Relaxed structures from a DFT study of an N dangling bond (backed by two Si) near the interface of Si3N4 on the polar faces of GaN

They can include metastable forms and reference structures, such as a clean host or a free molecule. Learned potentials proposed many of the starting structures, and made any amorphous part.

A reaction's end (Ga75H21N146Si50), relaxed in r2SCAN:
292
Lattice="11.4786 0 0 -0.4415 11.4701 0 -0.2932 -0.2245 23.9293" pbc="T T T"
H 7.262 10.292 0.021
N 10.162 1.229 0.449
N 0.032 6.627 0.546
N 9.181 4.401 0.692
N 1.688 0.435 0.845
N 6.992 1.964 0.793
N 3.839 2.715 0.84
N 0.764 3.564 0.841
N 6.13 4.979 0.762
N 2.166 8.856 0.83
N 10.541 9.636 0.778
N 4.298 11.091 0.78
N 3.057 5.776 0.863
N 8.303 7.354 0.927
N 5.264 8.078 0.892
N 7.418 10.402 1.011
Ga 8.739 2.495 1.25
Ga 10.134 7.841 1.342
Ga 9.235 10.97 1.315
Ga 6.529 0.271 1.442
Ga 0.401 1.677 1.363
Ga 5.694 3.171 1.41
Ga 10.949 4.875 1.421
Ga 4.752 6.261 1.412
Ga 1.782 7.029 1.363
Ga 0.841 10.184 1.383
Ga 3.372 0.902 1.461
Ga 2.582 4.088 1.468
Ga 7.845 5.561 1.459
Ga 3.915 9.336 1.491
Ga 6.999 8.613 1.558
N 0.355 1.741 3.339
N 8.795 2.503 3.269
N 10.967 4.832 3.34
N 1.693 7.089 3.35
N 10.106 7.847 3.307
N 9.221 10.937 3.297
N 6.532 0.196 3.397
N 3.474 0.949 3.408
N 5.654 3.26 3.368
N 2.57 4.002 3.409
N 7.874 5.549 3.38
N 4.814 6.316 3.383
N 3.909 9.364 3.41
N 0.815 10.124 3.359
N 7.001 8.613 3.463
Ga 1.681 0.45 3.988
Ga 10.091 1.236 3.991
Ga 7.012 1.995 3.958
Ga 3.901 2.735 4.029
Ga 0.802 3.509 3.999
Ga 9.21 4.266 3.98
Ga 6.102 5.03 4.019
Ga 3.024 5.808 3.983
Ga -0.053 6.603 4.014
Ga 8.352 7.335 4.014
Ga 2.12 8.862 4.02
Ga 10.531 9.646 3.974
Ga 7.456 10.427 4.004
Ga 5.229 8.083 4.056
Ga 4.344 11.157 4.055
N 7.007 1.987 5.929
N 9.215 4.274 5.932
N 3.021 5.805 5.947
N 10.529 9.648 5.935
N 1.687 0.457 5.961
N 10.093 1.223 5.956
N 3.901 2.743 5.979
N 0.809 3.51 5.954
N 6.114 5.032 5.96
N -0.066 6.583 5.961
N 8.344 7.345 5.955
N 5.226 8.096 5.99
N 2.129 8.876 5.968
N 7.454 10.415 5.956
N 4.342 11.16 5.998
Ga 6.559 0.208 6.597
Ga 3.445 0.965 6.621
Ga 0.379 1.731 6.624
Ga 8.763 2.492 6.585
Ga 5.673 3.243 6.591
Ga 2.576 4.024 6.6
Ga 10.979 4.789 6.59
Ga 7.884 5.553 6.561
Ga 4.783 6.3 6.598
Ga 1.711 7.086 6.593
Ga 10.103 7.878 6.6
Ga 7.004 8.625 6.574
Ga 3.893 9.371 6.611
Ga 0.808 10.151 6.621
Ga 9.216 10.911 6.609
N 8.759 2.497 8.538
N 5.667 3.237 8.543
N 10.993 4.791 8.542
N 7.88 5.566 8.498
N 4.788 6.289 8.545
N 1.717 7.09 8.534
N 10.11 7.905 8.549
N 6.997 8.627 8.517
N 6.547 0.195 8.559
N 3.445 0.968 8.577
N 0.389 1.728 8.598
N 2.576 4.019 8.558
N 3.891 9.358 8.55
N 0.817 10.15 8.593
N 9.215 10.909 8.57
Ga 9.205 4.301 9.127
Ga -0.054 6.601 9.138
Ga 8.335 7.354 9.118
Ga 5.234 8.083 9.137
Ga 10.086 1.228 9.195
Ga 6.993 1.978 9.187
Ga 3.897 2.752 9.216
Ga 0.832 3.514 9.242
Ga 6.129 5.018 9.154
Ga 3.012 5.801 9.197
Ga 2.133 8.86 9.224
Ga 7.443 10.398 9.185
Ga 4.317 11.142 9.174
Ga 1.707 0.443 9.286
Ga 10.546 9.68 9.284
N 9.199 4.341 11.05
N 8.347 7.377 11.032
N 10.064 1.243 11.136
N 6.143 4.986 11.104
N 3.004 5.802 11.143
N -0.058 6.635 11.057
N 5.246 8.049 11.072
N 4.276 11.094 11.111
N 6.992 1.959 11.156
N 3.895 2.758 11.172
N 0.826 3.526 11.24
N 2.145 8.834 11.182
N 7.428 10.395 11.153
N 1.72 0.429 11.273
N 10.556 9.744 11.319
Ga 6.475 0.154 11.714
Ga 8.773 2.566 11.695
Ga 10.96 4.869 11.654
Ga 7.872 5.623 11.714
Ga 4.797 6.253 11.697
Ga 10.093 7.897 11.731
Ga 7 8.586 11.698
Ga 5.669 3.22 11.772
Ga 1.675 7.051 11.818
Ga 3.933 9.282 11.75
Ga 3.493 0.966 11.861
Ga 0.35 1.711 11.856
Ga 2.601 4.053 11.923
Ga 9.126 11 11.865
Ga 0.93 10.103 12.018
H 3.795 1.131 13.45
H 0.21 1.514 13.395
N 6.088 -0.021 13.546
N 8.94 2.95 13.548
N 10.795 5.196 13.587
N 8.082 5.773 13.63
N 5.011 6.101 13.591
N 9.999 7.815 13.627
N 6.987 8.278 13.585
N 1.404 7.124 13.741
N 4.063 8.677 13.739
N 2.946 4.269 13.799
N 9.017 -0.009 13.928
N 5.574 3.134 13.857
H -0.014 4.53 14.004
N 1.574 9.813 13.97
H 6.546 3.378 14.085
Si 9.15 4.57 14.082
Si 8.403 7.416 14.147
H 4.268 9.614 14.12
Si 5.5 7.606 14.187
Si 4.554 4.648 14.343
Si -0.217 6.834 14.269
H 0.449 2.649 14.453
Si 2.391 8.329 14.483
H 9.31 10.956 14.473
Si 5.572 1.318 14.561
Si 6.95 11.166 14.612
Si 8.819 1.712 14.704
N 0.551 3.387 15.155
N 7.237 1.368 15.266
Si 2.172 3.901 15.269
Si 0.899 10.579 15.274
N 1.513 0.792 15.538
N 9.205 4.322 15.75
N 10.67 10.615 15.689
N 3.37 2.729 15.849
N 4.645 0.449 15.92
N 10.08 1.826 15.903
N 5.704 7.637 15.895
N 8.469 7.846 15.851
N 6.594 10.164 15.92
N -0.389 6.784 16.016
N 4.709 4.832 16.072
Si 10.613 3.448 16.176
N 2.82 8.023 16.167
Si -0.14 0.772 16.265
Si 3.019 1.17 16.295
H 9.053 5.113 16.362
N 1.951 5.246 16.403
Si 7.045 8.577 16.439
Si 9.802 7.587 16.904
Si 4.394 7.92 16.896
N 1.297 10.001 16.91
Si 5.282 10.851 16.917
H 6.403 2.037 17.04
Si 4.546 3.347 16.968
Si 3.454 5.405 17.189
Si 0.495 5.751 17.158
Si -0.352 10.173 17.326
N 4.265 9.568 17.517
N 11.078 4.195 17.617
Si 2.532 9.146 17.608
N 5.69 2.349 17.707
H 6.82 6.02 17.827
N 10.271 8.91 17.939
N -0.117 0.322 18.004
H 1.525 1.016 17.981
N 2.498 1.363 17.957
N 9.401 6.423 18.089
N 4.089 6.691 18.097
N 7.081 8.755 18.15
N 6.869 0.112 18.162
N 3.519 4.017 18.194
H 8.8 2.104 18.602
N 0.599 6.753 18.591
Si 7.932 5.975 18.789
Si 2.68 2.776 18.94
Si 7.387 10.348 18.879
Si 5.944 1.268 19.136
N 9.668 2.181 19.131
Si 10.069 3.869 19.06
N 8.363 4.409 19.335
N 2.22 8.806 19.332
H 2.226 0.485 19.36
Si 10.56 6.52 19.383
Si 10.379 0.646 19.459
N 8.978 10.663 19.495
Si 6.508 8.114 19.719
Si 10.166 9.307 19.685
Si 4.28 6.272 19.823
N 4.992 -0.073 19.934
Si 1.609 7.268 19.934
N 1.309 3.03 19.972
N 3.828 2.292 20.098
N 10.933 4.973 20.076
N 5.434 4.895 20.167
N 7.492 6.838 20.242
N 2.564 5.849 20.264
N 9.885 7.767 20.335
N 4.902 7.912 20.284
N 6.64 9.745 20.314
N 2.183 0.332 20.403
N 6.407 2.465 20.363
Si 7.127 4.029 20.439
N 0.028 9.859 20.469
Si 1.124 4.665 20.619
Si 1.67 9.982 20.577
Si 4.906 3.364 20.746
Si 3.838 0.745 20.805
Si 4.775 9.717 20.799
N 10.997 0.953 21.142
Si 1.097 1.619 21.07
Si 8.683 7.359 21.472
H 0.162 8.224 21.493
N 0.708 7.36 21.565
N 3.114 9.892 21.673
Si 7.255 10.077 21.916
N 8.371 0.264 22.156
N 7.365 4.29 22.178
N 0.778 4.822 22.329
N 8.163 8.712 22.338
N 4.519 3.624 22.406
N 9.545 6.014 22.369
N 5.514 10.143 22.397
H 7.577 0.806 22.521
N 4.051 0.928 22.475
Si 9.817 1.237 22.498
N 1.674 2.284 22.542
N 10.121 3.026 22.534
H 5.492 6.111 22.56
Si -0.164 6.235 22.65
Si 8.971 4.388 22.844
Si 5.789 4.716 22.941
Si 4.035 10.808 22.961
Si 3.427 2.409 23.052
Si 0.372 3.348 23.05
H 1.924 8.629 23.736
H 10.193 9.407 23.685
H 7.952 7.295 23.846
H 5.013 7.909 23.802

A reaction's end (Ga75H21N146Si50), relaxed in HSE06:
292
Lattice="11.4786 0 0 -0.4415 11.4701 0 -0.2932 -0.2245 23.9293" pbc="T T T"
H 7.236 10.307 0.02
N 10.16 1.232 0.447
N 0.02 6.634 0.54
N 9.18 4.406 0.686
N 6.993 1.967 0.815
N 3.84 2.718 0.835
N 0.758 3.564 0.841
N 6.127 4.984 0.758
N 2.16 8.864 0.845
N 10.538 9.64 0.792
N 4.303 11.089 0.774
N 1.684 0.435 0.864
N 3.048 5.787 0.867
N 8.302 7.361 0.924
N 5.261 8.082 0.899
N 7.414 10.404 1.007
Ga 8.738 2.499 1.254
Ga 9.229 10.972 1.315
Ga 6.528 0.273 1.449
Ga 0.401 1.681 1.366
Ga 5.691 3.175 1.408
Ga 10.949 4.878 1.414
Ga 4.748 6.264 1.413
Ga 1.77 7.035 1.372
Ga 10.13 7.846 1.351
Ga 0.834 10.188 1.404
Ga 3.375 0.904 1.452
Ga 2.58 4.089 1.459
Ga 7.842 5.565 1.454
Ga 3.914 9.343 1.496
Ga 6.996 8.617 1.561
N 0.352 1.744 3.342
N 8.796 2.507 3.271
N 10.964 4.836 3.336
N 10.102 7.849 3.314
N 9.216 10.94 3.298
N 6.531 0.197 3.402
N 3.474 0.951 3.404
N 5.652 3.264 3.368
N 2.568 4.005 3.402
N 7.872 5.552 3.376
N 4.811 6.318 3.383
N 1.687 7.093 3.354
N 3.907 9.367 3.414
N 0.81 10.126 3.373
N 7 8.614 3.464
Ga 1.681 0.455 3.987
Ga 10.088 1.238 3.993
Ga 7.01 1.998 3.955
Ga 3.899 2.737 4.025
Ga 0.8 3.513 3.996
Ga 9.208 4.27 3.98
Ga 6.1 5.032 4.018
Ga 3.021 5.808 3.981
Ga -0.057 6.603 4.017
Ga 8.348 7.336 4.017
Ga 2.119 8.864 4.025
Ga 10.525 9.649 3.98
Ga 7.453 10.429 4.007
Ga 5.226 8.085 4.057
Ga 4.342 11.16 4.057
N 7.005 1.988 5.928
N 9.213 4.276 5.932
N 3.02 5.806 5.946
N 10.525 9.648 5.939
N 1.686 0.459 5.961
N 10.09 1.224 5.956
N 3.9 2.744 5.976
N 0.807 3.513 5.952
N 6.113 5.034 5.96
N -0.069 6.584 5.963
N 8.341 7.345 5.958
N 5.225 8.096 5.991
N 2.128 8.876 5.972
N 7.452 10.415 5.959
N 4.341 11.16 6
Ga 6.558 0.21 6.598
Ga 3.445 0.967 6.62
Ga 0.378 1.733 6.621
Ga 8.76 2.494 6.584
Ga 5.672 3.245 6.589
Ga 2.575 4.025 6.598
Ga 10.977 4.79 6.59
Ga 7.882 5.553 6.563
Ga 4.782 6.3 6.598
Ga 1.71 7.086 6.594
Ga 10.1 7.878 6.602
Ga 7.002 8.625 6.577
Ga 3.893 9.372 6.612
Ga 0.806 10.152 6.619
Ga 9.213 10.912 6.611
N 8.757 2.497 8.536
N 5.666 3.237 8.54
N 10.99 4.791 8.541
N 7.878 5.565 8.5
N 4.787 6.288 8.545
N 1.716 7.088 8.535
N 6.995 8.627 8.521
N 6.547 0.195 8.559
N 3.445 0.966 8.575
N 0.388 1.728 8.594
N 2.576 4.019 8.555
N 10.107 7.904 8.551
N 3.891 9.356 8.551
N 0.815 10.148 8.59
N 9.213 10.909 8.571
Ga 9.204 4.3 9.127
Ga -0.055 6.601 9.138
Ga 8.333 7.354 9.121
Ga 5.233 8.081 9.14
Ga 10.085 1.228 9.192
Ga 6.992 1.979 9.186
Ga 3.896 2.751 9.213
Ga 0.833 3.515 9.238
Ga 6.127 5.017 9.156
Ga 3.012 5.8 9.198
Ga 2.132 8.859 9.22
Ga 7.442 10.397 9.188
Ga 4.319 11.141 9.175
Ga 1.706 0.442 9.279
Ga 10.545 9.679 9.283
N 8.344 7.374 11.035
N 10.063 1.242 11.132
N 9.199 4.338 11.051
N 6.142 4.981 11.107
N 3.005 5.802 11.144
N -0.06 6.633 11.058
N 5.246 8.043 11.077
N 4.28 11.089 11.112
N 6.993 1.96 11.153
N 3.896 2.756 11.167
N 0.829 3.528 11.233
N 2.145 8.832 11.177
N 7.429 10.393 11.158
N 1.717 0.425 11.258
N 10.553 9.74 11.316
Ga 6.476 0.156 11.716
Ga 8.774 2.563 11.696
Ga 10.961 4.865 11.65
Ga 7.872 5.62 11.715
Ga 4.798 6.247 11.706
Ga 10.09 7.894 11.731
Ga 6.999 8.583 11.703
Ga 3.931 9.278 11.746
Ga 0.353 1.711 11.843
Ga 5.666 3.214 11.771
Ga 1.674 7.051 11.815
Ga 3.49 0.961 11.857
Ga 2.605 4.051 11.92
Ga 9.128 11 11.861
Ga 0.928 10.104 12.006
H 3.744 1.114 13.441
H 0.216 1.517 13.387
N 8.947 2.947 13.548
N 6.108 0.008 13.55
N 10.799 5.192 13.584
N 8.087 5.767 13.63
N 5.017 6.088 13.601
N 9.995 7.809 13.628
N 6.983 8.269 13.592
N 1.398 7.127 13.738
N 4.057 8.67 13.739
N 2.951 4.27 13.797
N 9.027 -0.003 13.936
N 5.576 3.121 13.868
H -0.014 4.529 14.007
N 1.563 9.811 13.958
H 6.545 3.374 14.087
Si 9.158 4.567 14.077
Si 8.4 7.408 14.149
H 4.265 9.603 14.124
Si 5.496 7.598 14.19
Si -0.22 6.829 14.261
Si 4.554 4.635 14.357
H 0.458 2.649 14.465
Si 2.381 8.335 14.478
H 9.323 10.972 14.486
Si 5.607 1.331 14.584
Si 6.962 11.179 14.619
Si 8.841 1.713 14.712
N 0.557 3.394 15.155
N 7.262 1.372 15.285
Si 2.18 3.903 15.269
Si 0.894 10.591 15.255
N 1.52 0.798 15.51
N 9.211 4.319 15.742
N 10.672 10.636 15.684
N 3.367 2.733 15.846
N 4.661 0.463 15.904
N 10.105 1.831 15.906
N 5.697 7.644 15.899
N 8.47 7.85 15.855
N 6.595 10.172 15.923
N -0.391 6.775 16.011
N 4.705 4.82 16.086
Si 10.618 3.452 16.17
N 2.808 8.042 16.166
Si -0.1 0.794 16.285
Si 3.02 1.172 16.282
H 9.05 5.105 16.356
N 1.953 5.248 16.399
Si 7.04 8.585 16.434
Si 9.808 7.578 16.896
Si 4.381 7.927 16.892
N 1.289 10.023 16.891
Si 5.281 10.865 16.915
Si 4.533 3.33 16.982
H 6.415 2.044 17.067
Si 0.493 5.736 17.144
Si 3.449 5.387 17.199
Si -0.361 10.189 17.307
N 4.253 9.576 17.514
N 11.07 4.203 17.613
Si 2.521 9.171 17.588
N 5.687 2.345 17.719
N 2.586 1.355 17.927
H 6.81 6.041 17.852
N 10.308 8.898 17.944
N -0.144 0.308 18.002
N 9.401 6.425 18.087
N 4.074 6.694 18.088
N 7.088 8.767 18.147
N 6.851 0.116 18.174
N 3.502 3.999 18.202
H 2.044 0.614 18.343
N 0.601 6.732 18.577
H 8.754 2.128 18.67
Si 7.935 5.983 18.8
Si 2.679 2.727 18.942
Si 7.378 10.357 18.875
N 9.659 2.193 19.125
Si 10.072 3.873 19.056
Si 5.902 1.269 19.153
N 8.367 4.419 19.344
N 2.119 8.847 19.315
Si 10.374 0.665 19.426
Si 10.568 6.49 19.363
N 8.987 10.651 19.501
Si 6.516 8.125 19.712
Si 10.136 9.273 19.655
Si 4.295 6.273 19.806
Si 1.604 7.274 19.887
N 4.983 -0.08 19.953
N 1.32 3.035 19.983
N 3.835 2.279 20.108
N 10.94 4.967 20.078
N 5.443 4.897 20.172
N 7.531 6.875 20.24
N 2.59 5.873 20.251
N 4.911 7.916 20.261
N 6.644 9.752 20.313
N 6.407 2.469 20.364
Si 7.12 4.032 20.438
N 9.984 7.738 20.359
N 2.148 0.309 20.517
N -0.021 9.916 20.544
Si 1.132 4.667 20.629
Si 1.707 10.04 20.585
Si 3.778 0.721 20.798
Si 4.906 3.357 20.752
Si 4.79 9.732 20.797
N 10.996 0.937 21.143
Si 1.141 1.595 21.058
H -0.38 10.716 21.073
Si 8.72 7.374 21.464
N 0.849 7.302 21.605
N 3.147 9.865 21.67
Si 7.272 10.087 21.909
H 1.731 7.03 22.056
N 8.374 0.273 22.151
N 7.364 4.294 22.175
N 0.752 4.819 22.339
N 8.217 8.742 22.308
N 4.517 3.627 22.407
N 9.537 6.016 22.358
N 5.538 10.138 22.398
H 7.57 0.818 22.476
N 4.082 0.93 22.473
Si 9.81 1.25 22.505
N 1.678 2.296 22.546
N 10.116 3.024 22.53
H 5.488 6.111 22.555
Si -0.202 6.241 22.639
Si 8.966 4.383 22.841
Si 5.785 4.715 22.935
Si 3.43 2.397 23.043
Si 0.374 3.338 23.05
Si 4.058 10.818 22.952
H 10.196 9.395 23.701
H 7.96 7.294 23.844
H 5.011 7.916 23.811
H 1.908 8.677 23.756

A reaction's end (Ga75H21N146Si50), relaxed in HSE06:
292
Lattice="11.4786 0 0 -0.4415 11.4701 0 -0.2932 -0.2245 23.9293" pbc="T T T"
H 7.257 10.292 0.022
N 10.16 1.227 0.446
N 0.023 6.62 0.562
N 9.178 4.401 0.69
N 6.992 1.962 0.812
N 3.838 2.713 0.832
N 0.759 3.564 0.833
N 6.127 4.979 0.757
N 2.163 8.854 0.843
N 10.537 9.632 0.79
N 4.297 11.086 0.768
N 1.685 0.431 0.867
N 3.051 5.775 0.882
N 8.302 7.355 0.938
N 5.261 8.078 0.901
N 7.417 10.398 1.011
Ga 8.739 2.489 1.251
Ga 9.23 10.972 1.32
Ga 6.524 0.266 1.44
Ga 0.4 1.678 1.36
Ga 5.689 3.17 1.404
Ga 10.945 4.86 1.425
Ga 4.749 6.26 1.416
Ga 1.782 7.028 1.379
Ga 10.128 7.842 1.362
Ga 0.839 10.183 1.398
Ga 3.376 0.901 1.452
Ga 2.58 4.079 1.463
Ga 7.839 5.558 1.459
Ga 3.915 9.34 1.496
Ga 6.994 8.614 1.568
N 0.352 1.741 3.339
N 8.795 2.502 3.27
N 10.964 4.829 3.343
N 10.103 7.845 3.319
N 9.218 10.936 3.3
N 6.53 0.192 3.397
N 3.475 0.947 3.404
N 5.651 3.26 3.366
N 2.567 3.998 3.407
N 7.872 5.547 3.38
N 4.813 6.315 3.386
N 1.688 7.088 3.359
N 3.907 9.363 3.415
N 0.811 10.12 3.369
N 6.999 8.611 3.469
Ga 1.681 0.451 3.983
Ga 10.089 1.235 3.993
Ga 7.009 1.993 3.952
Ga 3.899 2.732 4.027
Ga 0.801 3.506 4
Ga 9.206 4.264 3.983
Ga 6.099 5.027 4.02
Ga 3.022 5.802 3.981
Ga -0.056 6.598 4.02
Ga 8.347 7.332 4.02
Ga 2.12 8.861 4.026
Ga 10.527 9.646 3.982
Ga 7.453 10.427 4.008
Ga 5.225 8.081 4.06
Ga 4.343 11.157 4.056
N 7.005 1.985 5.927
N 9.212 4.273 5.934
N 3.019 5.803 5.947
N 10.525 9.646 5.939
N 1.686 0.456 5.958
N 10.09 1.221 5.956
N 3.9 2.741 5.977
N 0.807 3.509 5.955
N 6.113 5.03 5.961
N -0.069 6.58 5.965
N 8.34 7.342 5.96
N 5.224 8.093 5.993
N 2.128 8.873 5.972
N 7.452 10.413 5.96
N 4.341 11.158 5.999
Ga 6.558 0.208 6.598
Ga 3.444 0.963 6.62
Ga 0.378 1.729 6.622
Ga 8.76 2.49 6.584
Ga 5.671 3.241 6.589
Ga 2.575 4.021 6.598
Ga 10.977 4.786 6.591
Ga 7.881 5.55 6.564
Ga 4.781 6.297 6.599
Ga 1.71 7.083 6.594
Ga 10.1 7.876 6.603
Ga 7.001 8.623 6.577
Ga 3.892 9.37 6.612
Ga 0.807 10.15 6.619
Ga 9.213 10.91 6.611
N 8.757 2.495 8.536
N 5.665 3.235 8.54
N 10.99 4.789 8.542
N 7.878 5.563 8.5
N 4.786 6.286 8.545
N 1.715 7.086 8.535
N 6.995 8.626 8.52
N 6.546 0.194 8.559
N 3.444 0.964 8.575
N 0.387 1.727 8.594
N 2.576 4.018 8.556
N 10.107 7.902 8.551
N 3.89 9.355 8.551
N 0.814 10.147 8.59
N 9.213 10.908 8.571
Ga 9.203 4.298 9.127
Ga -0.056 6.599 9.138
Ga 8.332 7.352 9.119
Ga 5.232 8.08 9.138
Ga 10.085 1.227 9.192
Ga 6.992 1.978 9.185
Ga 3.895 2.749 9.213
Ga 0.832 3.513 9.238
Ga 6.126 5.015 9.154
Ga 3.011 5.799 9.198
Ga 2.131 8.858 9.22
Ga 7.442 10.396 9.187
Ga 4.317 11.14 9.175
Ga 1.705 0.441 9.279
Ga 10.544 9.678 9.283
N 8.343 7.374 11.033
N 10.063 1.242 11.132
N 9.199 4.338 11.051
N 6.14 4.981 11.104
N 3.003 5.802 11.143
N -0.061 6.633 11.058
N 5.244 8.043 11.073
N 4.279 11.089 11.111
N 6.993 1.962 11.152
N 3.895 2.756 11.168
N 0.828 3.528 11.233
N 2.143 8.831 11.177
N 7.429 10.393 11.157
N 1.715 0.425 11.258
N 10.552 9.74 11.316
Ga 6.476 0.157 11.712
Ga 8.774 2.562 11.696
Ga 10.96 4.866 11.65
Ga 7.87 5.619 11.711
Ga 4.797 6.247 11.701
Ga 10.089 7.894 11.729
Ga 6.997 8.584 11.698
Ga 3.93 9.278 11.744
Ga 0.353 1.712 11.844
Ga 5.665 3.215 11.77
Ga 1.673 7.051 11.816
Ga 3.488 0.96 11.858
Ga 2.604 4.052 11.919
Ga 9.128 11.001 11.862
Ga 0.928 10.103 12.007
H 3.735 1.109 13.44
H 0.215 1.525 13.388
N 6.114 0.018 13.547
N 8.955 2.947 13.547
N 10.799 5.196 13.586
N 8.084 5.763 13.626
N 5.016 6.089 13.596
N 9.989 7.809 13.626
N 6.98 8.267 13.584
N 1.394 7.129 13.739
N 4.056 8.671 13.735
N 2.947 4.279 13.797
N 9.035 0.001 13.935
N 5.577 3.128 13.868
H -0.014 4.534 14.008
N 1.565 9.811 13.959
H 6.546 3.386 14.085
Si 9.159 4.567 14.073
Si 8.393 7.404 14.141
H 4.264 9.603 14.121
Si 5.493 7.599 14.184
Si -0.224 6.835 14.261
Si 4.551 4.64 14.355
H 0.459 2.654 14.473
Si 2.382 8.335 14.479
H 9.329 10.974 14.486
Si 5.617 1.341 14.582
Si 6.969 11.187 14.614
Si 8.851 1.717 14.713
N 0.559 3.402 15.162
N 7.271 1.378 15.283
Si 2.179 3.914 15.27
Si 0.897 10.591 15.257
N 1.526 0.797 15.509
N 9.211 4.324 15.741
N 10.677 10.643 15.679
N 3.368 2.747 15.842
N 8.456 7.842 15.846
N 4.666 0.478 15.894
N 10.112 1.839 15.911
N 5.696 7.642 15.892
N 6.597 10.177 15.914
N -0.399 6.789 16.014
N 4.703 4.831 16.084
Si 10.621 3.463 16.175
N 2.811 8.032 16.163
Si -0.094 0.797 16.291
Si 3.025 1.183 16.272
H 9.046 5.116 16.343
N 1.951 5.261 16.403
Si 7.033 8.59 16.424
Si 9.792 7.596 16.886
Si 4.383 7.928 16.887
N 1.286 10.006 16.892
Si 5.28 10.873 16.902
Si 4.532 3.341 16.98
H 6.418 2.059 17.069
Si 0.497 5.763 17.145
Si 3.45 5.396 17.2
Si -0.361 10.187 17.303
N 4.259 9.582 17.488
N 11.066 4.231 17.616
Si 2.531 9.165 17.589
N 5.688 2.362 17.717
H 6.804 6.023 17.824
N 2.588 1.362 17.914
N 10.252 8.92 17.921
N -0.137 0.306 18.004
N 9.382 6.458 18.102
N 4.081 6.696 18.092
N 7.074 8.772 18.137
N 6.833 0.126 18.162
N 3.5 4.007 18.201
H 2.041 0.623 18.327
H 8.789 2.119 18.625
N 0.593 6.778 18.588
Si 7.917 5.969 18.783
Si 2.684 2.725 18.939
Si 7.361 10.371 18.864
Si 5.884 1.277 19.148
N 9.676 2.195 19.115
Si 10.078 3.87 19.058
N 8.37 4.422 19.345
Si 10.568 6.474 19.332
N 2.216 8.841 19.313
Si 10.393 0.666 19.449
N 8.96 10.685 19.481
Si 10.154 9.378 19.62
Si 6.495 8.139 19.697
Si 4.281 6.277 19.812
N 4.977 -0.08 19.945
Si 1.621 7.309 19.915
N 1.326 3.037 19.978
N 3.856 2.275 20.088
N 10.945 4.981 20.076
N 5.437 4.901 20.174
N 7.515 6.877 20.213
N 2.554 5.879 20.255
N 4.904 7.914 20.269
N 6.637 9.756 20.304
N 6.411 2.47 20.365
Si 7.123 4.025 20.439
N 9.923 7.77 20.373
N 2.142 0.341 20.471
N 0.018 9.788 20.465
Si 1.659 10.086 20.526
Si 1.149 4.659 20.614
Si 3.77 0.718 20.79
Si 4.907 3.357 20.751
Si 4.755 9.733 20.79
H 10.72 7.892 21.014
N 10.987 0.953 21.135
Si 1.123 1.581 21.055
Si 8.612 7.324 21.5
N 0.723 7.365 21.633
N 3.114 9.895 21.649
H 0.512 8.35 21.805
Si 7.239 10.079 21.908
N 8.373 0.249 22.165
N 7.364 4.304 22.173
N 0.764 4.821 22.32
N 8.153 8.703 22.327
N 4.512 3.628 22.405
N 9.538 6.018 22.367
N 5.512 10.132 22.39
H 7.579 0.795 22.515
N 4.071 0.935 22.466
Si 9.822 1.23 22.49
N 1.673 2.294 22.538
N 10.115 3.023 22.532
H 5.486 6.114 22.559
Si -0.165 6.216 22.693
Si 8.967 4.375 22.847
Si 5.779 4.716 22.935
Si 4.032 10.817 22.941
Si 3.422 2.397 23.039
Si 0.373 3.338 23.039
H 10.189 9.407 23.7
H 5.01 7.912 23.813
H 1.94 8.636 23.755
H 7.953 7.301 23.861
